Relaxed structures: LuTaO4

In LuTaO4, one Ta atom in 8 was replaced by Zr, Nb or Hf. All runs used one cell of 48 atoms, in which the atoms and the lattice relaxed.

LuTaO4 (P21/c), relaxed in r2SCAN:
{"group": "P2_1/c", "cell": {"a": 7.481, "b": 5.239, "c": 7.486, "beta": 98.03}, "sites": [["Lu", "4e", 0.1473, 0.2228, 0.3831], ["O", "4e", 0.1067, 0.5199, 0.1744], ["O", "4e", 0.18, 0.0128, 0.1135], ["O", "4e", 0.3292, 0.6191, 0.9339], ["O", "4e", 0.4307, 0.099, 0.8107], ["Ta", "4e", 0.3355, 0.731, 0.1817]]}

LuTaO4 (P21/c), relaxed in PBEsol:
{"group": "P2_1/c", "cell": {"a": 7.448, "b": 5.218, "c": 7.463, "beta": 97.87}, "sites": [["Lu", "4e", 0.1467, 0.2217, 0.3845], ["O", "4e", 0.1065, 0.5159, 0.1729], ["O", "4e", 0.1776, 0.011, 0.114], ["O", "4e", 0.3303, 0.6183, 0.9336], ["O", "4e", 0.4295, 0.1004, 0.8124], ["Ta", "4e", 0.3355, 0.7298, 0.1831]]}

LuTaO4 (P21/c), relaxed in HSE06:
{"group": "P2_1/c", "cell": {"a": 7.51, "b": 5.251, "c": 7.498, "beta": 98.34}, "sites": [["Lu", "4e", 0.1489, 0.7231, 0.8812], ["O", "4e", 0.1074, 0.025, 0.676], ["O", "4e", 0.1828, 0.5159, 0.614], ["O", "4e", 0.3279, 0.1216, 0.4347], ["O", "4e", 0.4322, 0.5968, 0.3078], ["Ta", "4e", 0.3353, 0.2327, 0.6819]]}

LuTaO4 (P21/c), relaxed in B3LYP:
{"group": "P2_1/c", "cell": {"a": 7.604, "b": 5.32, "c": 7.649, "beta": 99.43}, "sites": [["Lu", "4e", 0.1579, 0.2339, 0.3661], ["O", "4e", 0.1038, 0.5543, 0.1859], ["O", "4e", 0.1949, 0.0345, 0.1084], ["O", "4e", 0.3236, 0.6204, 0.9358], ["O", "4e", 0.4344, 0.0888, 0.8], ["Ta", "4e", 0.3332, 0.7381, 0.174]]}

Zr substituting for Ta in LuTaO4 (P21/c), 1 in 8, relaxed in r2SCAN:
48
Lattice="-7.5724 5.3383 -0.0636 7.4229 5.1238 0.0693 1.1329 -5.2514 -7.4189" pbc="T T T"
O -1.456 -1.885 -6.942
O -1.526 3.301 -6.924
O -5.214 -0.083 -6.668
Lu -0.186 -3.703 -6.587
O 2.309 -0.183 -6.55
Lu -0.26 1.498 -6.571
O 1.735 -2.8 -6.127
Ta -4.168 1.401 -6.095
O 1.651 2.413 -6.123
O 5.121 0.459 -5.957
O -2.366 0.572 -6.046
Ta 3.349 1.327 -6.04
Ta -1.82 -1.13 -5.061
O -3.572 3.146 -5.122
Ta -1.88 4.1 -5.057
O -0.087 -0.008 -4.981
O 3.921 3.038 -5.048
O -0.155 5.226 -5.032
O -0.664 2.681 -4.553
Lu 1.565 3.989 -4.562
Lu 1.656 -1.243 -4.542
O 6.797 2.564 -4.505
O -4.466 0.58 -4.335
O 3.04 0.512 -4.173
O 5.4 4.603 -3.159
O -2.042 4.723 -3.238
O 1.635 2.521 -2.863
O -5.936 2.651 -2.925
Lu -0.629 6.467 -2.851
Lu -0.62 1.249 -2.843
O 1.042 5.147 -2.46
O 1.128 -0.01 -2.407
O -2.795 2.234 -2.382
Ta 2.865 1.122 -2.344
O 4.552 2.064 -2.296
Zr 2.845 6.334 -2.339
O -4.134 4.746 -1.473
Ta -2.356 3.903 -1.38
Ta 5.119 3.773 -1.293
O 3.343 4.546 -1.308
O -0.762 8.011 -1.256
O -0.648 2.788 -1.228
O -1.293 5.412 -0.877
Lu 1.162 8.915 -0.852
Lu 1.26 3.703 -0.83
O 6.134 5.307 -0.804
O 2.512 1.879 -0.484
O 2.496 7.198 -0.416

Zr substituting for Ta in LuTaO4 (P21/c), 1 in 8, relaxed in PBEsol:
48
Lattice="-7.5501 5.3306 -0.0719 7.3818 5.0891 0.0792 1.1287 -5.2333 -7.3997" pbc="T T T"
O -1.464 -1.873 -6.923
O -1.546 3.292 -6.906
O -5.213 -0.076 -6.651
Lu -0.192 -3.679 -6.579
Lu -0.273 1.504 -6.569
O 2.278 -0.192 -6.526
O 1.725 -2.787 -6.114
Ta -4.163 1.408 -6.077
O 1.635 2.408 -6.121
O -2.356 0.582 -6.042
Ta 3.324 1.316 -6.015
O 5.102 0.454 -5.944
Ta -1.815 -1.112 -5.058
O -3.58 3.141 -5.097
Ta -1.884 4.094 -5.052
O -0.09 0.017 -4.964
O 3.884 3.019 -5.018
O -0.167 5.227 -5.009
Lu 1.628 -1.245 -4.52
O 6.778 2.558 -4.486
O -0.653 2.686 -4.547
Lu 1.534 3.967 -4.543
O -4.443 0.574 -4.325
O 3.026 0.496 -4.163
O -2.053 4.717 -3.229
O 5.36 4.582 -3.141
O 1.594 2.487 -2.85
O -5.935 2.63 -2.918
Lu -0.623 6.441 -2.85
Lu -0.608 1.246 -2.842
O 1.029 5.102 -2.46
O 1.118 -0.04 -2.406
O -2.781 2.225 -2.399
Ta 2.843 1.101 -2.329
O 4.53 2.047 -2.297
Zr 2.819 6.294 -2.326
O -4.136 4.727 -1.463
Ta -2.354 3.888 -1.389
Ta 5.088 3.747 -1.294
O 3.31 4.52 -1.291
O -0.657 2.769 -1.215
O -0.78 7.968 -1.24
O -1.283 5.392 -0.882
Lu 1.247 3.678 -0.819
O 6.111 5.276 -0.797
Lu 1.141 8.862 -0.834
O 2.504 1.867 -0.48
O 2.489 7.164 -0.416

Nb substituting for Ta in LuTaO4 (P21/c), 1 in 8, relaxed in r2SCAN:
48
Lattice="-7.469 5.2382 -0.0444 7.4717 5.2421 0.0444 1.0745 -5.2398 -7.4066" pbc="T T T"
O -1.452 -1.995 -6.928
O -1.45 3.246 -6.927
O -5.175 -0.066 -6.601
O 2.295 -0.064 -6.555
Lu -0.151 -3.789 -6.547
Lu -0.151 1.454 -6.547
O 1.679 -2.72 -6.103
Ta -4.085 1.415 -6.101
Ta 3.388 1.417 -6.054
O 1.679 2.52 -6.102
O -2.346 0.515 -6.029
O 5.128 0.519 -5.983
Ta -1.773 -1.209 -5.061
O -3.512 3.137 -5.126
O 3.958 3.14 -5.078
Ta -1.772 4.031 -5.062
O -0.068 -0.103 -5.003
O -0.069 5.135 -5.004
Lu 1.768 -1.162 -4.563
O -0.689 2.551 -4.553
Lu 1.766 4.074 -4.556
O 6.785 2.555 -4.507
O -4.397 0.621 -4.23
O 3.066 0.627 -4.178
O -1.988 4.612 -3.225
O 5.481 4.618 -3.181
O -5.703 2.675 -2.894
O 1.754 2.676 -2.855
Lu -0.682 1.165 -2.844
Lu -0.688 6.406 -2.845
O 1.15 0.095 -2.407
O 1.144 5.339 -2.416
Nb 2.858 6.452 -2.36
Ta 2.851 1.207 -2.347
O -2.878 2.104 -2.324
O 4.589 2.104 -2.28
Ta -2.305 3.831 -1.356
O -4.05 4.722 -1.419
O 3.416 4.717 -1.372
O -0.606 2.719 -1.299
Ta 5.156 3.833 -1.315
O -0.607 7.964 -1.3
Lu 1.23 3.797 -0.865
Lu 1.227 9.026 -0.851
O -1.219 5.308 -0.849
O 6.248 5.309 -0.805
O 2.523 1.997 -0.48
O 2.532 7.246 -0.472

Hf substituting for Ta in LuTaO4 (P21/c), 1 in 8, relaxed in r2SCAN:
48
Lattice="-7.5743 5.3406 -0.0576 7.4205 5.12 0.0644 1.1405 -5.2517 -7.4148" pbc="T T T"
O -1.453 -1.892 -6.94
O -1.526 3.301 -6.922
Lu -0.179 -3.705 -6.584
O -5.202 -0.083 -6.649
Lu -0.255 1.5 -6.573
O 2.315 -0.186 -6.549
O 1.741 -2.804 -6.124
Ta -4.16 1.404 -6.078
O 1.655 2.411 -6.115
O 5.125 0.458 -5.956
O -2.361 0.573 -6.038
Ta 3.351 1.324 -6.036
Ta -1.809 -1.132 -5.063
O 3.924 3.039 -5.051
O -3.569 3.15 -5.116
Ta -1.874 4.098 -5.057
O -0.08 -0.011 -4.987
O -0.151 5.221 -5.031
O -0.664 2.677 -4.551
Lu 1.576 3.993 -4.558
Lu 1.662 -1.246 -4.542
O 6.802 2.555 -4.509
O -4.456 0.593 -4.311
O 3.041 0.513 -4.17
O 5.415 4.589 -3.164
O -2.04 4.719 -3.236
O 1.644 2.528 -2.86
O -5.931 2.66 -2.919
Lu -0.625 1.246 -2.842
Lu -0.636 6.467 -2.844
O 1.045 5.158 -2.453
O 1.128 -0.004 -2.403
O -2.815 2.222 -2.375
Ta 2.863 1.122 -2.339
O 4.554 2.06 -2.295
Hf 2.824 6.337 -2.329
O -4.137 4.745 -1.468
Ta -2.362 3.895 -1.385
Ta 5.115 3.774 -1.301
O 3.348 4.559 -1.323
O -0.65 2.788 -1.234
O -0.764 8.007 -1.247
O -1.302 5.407 -0.875
Lu 1.157 8.917 -0.85
Lu 1.26 3.7 -0.83
O 6.14 5.3 -0.807
O 2.513 1.881 -0.481
O 2.482 7.187 -0.424

Hf substituting for Ta in LuTaO4 (P21/c), 1 in 8, relaxed in PBEsol:
48
Lattice="-7.5556 5.3354 -0.0656 7.38 5.0836 0.0728 1.1389 -5.2336 -7.3954" pbc="T T T"
O -1.459 -1.876 -6.922
O -1.543 3.293 -6.904
Lu -0.183 -3.677 -6.578
O -5.203 -0.076 -6.633
Lu -0.268 1.506 -6.568
O 2.284 -0.196 -6.524
O 1.736 -2.791 -6.113
Ta -4.157 1.411 -6.06
O 1.64 2.407 -6.115
O -2.351 0.584 -6.035
Ta 3.326 1.312 -6.01
O 5.107 0.453 -5.944
Ta -1.805 -1.112 -5.059
O -3.574 3.145 -5.092
Ta -1.879 4.095 -5.053
O -0.084 0.018 -4.966
O 3.89 3.017 -5.019
O -0.165 5.229 -5.006
Lu 1.632 -1.247 -4.52
O 6.789 2.554 -4.492
O -0.648 2.688 -4.544
Lu 1.539 3.97 -4.539
O -4.436 0.585 -4.303
O 3.028 0.494 -4.16
O -2.054 4.713 -3.228
O 5.374 4.57 -3.147
O -5.93 2.64 -2.912
Lu -0.611 1.245 -2.841
O 1.6 2.492 -2.848
Lu -0.632 6.442 -2.846
O 1.028 5.111 -2.452
O 1.117 -0.037 -2.403
O -2.799 2.212 -2.389
Ta 2.842 1.1 -2.326
O 4.533 2.042 -2.299
Hf 2.799 6.295 -2.317
O -4.142 4.727 -1.46
Ta -2.361 3.883 -1.394
Ta 5.087 3.746 -1.303
O 3.315 4.527 -1.306
O -0.659 2.772 -1.219
O -0.784 7.969 -1.239
O -1.295 5.392 -0.881
Lu 1.248 3.673 -0.817
O 6.116 5.271 -0.801
Lu 1.136 8.862 -0.833
O 2.506 1.865 -0.477
O 2.474 7.151 -0.422
